Relaxed surfaces of MoSSe (P-3m1)

Miller indices refer to the conventional cell with roughly a = 3.2 Å, c = 25.6 Å. A slab's termination, or an adsorbate's site, needn't be the most stable one. Unless it was free, the lattice is the bulk crystal's, which may come from another functional.

A (0001) slab (4 Mo, 4 S and 4 Se atoms), relaxed in r2SCAN+rVV10:
12
Lattice="3.2367 0 0 -1.6183 2.803 0 0 0 37.0312" pbc="T T F"
S 1.618 0.934 7.29
Mo 0 1.869 8.826
S 1.618 0.934 10.362
Se 0 1.869 13.528
Mo 1.618 0.934 15.209
Se 0 1.869 16.891
Se 1.618 0.934 20.14
Mo 0 1.869 21.822
Se 1.618 0.934 23.503
S 0 1.869 26.669
Mo 1.618 0.934 28.205
S 0 1.869 29.741

A (0001) slab (4 Mo, 4 S and 4 Se atoms), relaxed in r2SCAN+rVV10:
12
Lattice="3.2367 0 0 -1.6183 2.803 0 0 0 36.876" pbc="T T F"
Se 1.618 0.934 7.286
Mo 0 1.869 8.965
Se 1.618 0.934 10.647
S 0 1.869 13.817
Mo 1.618 0.934 15.354
S 0 1.869 16.889
S 1.618 0.934 19.987
Mo 0 1.869 21.522
S 1.618 0.934 23.059
Se 0 1.869 26.229
Mo 1.618 0.934 27.911
Se 0 1.869 29.59
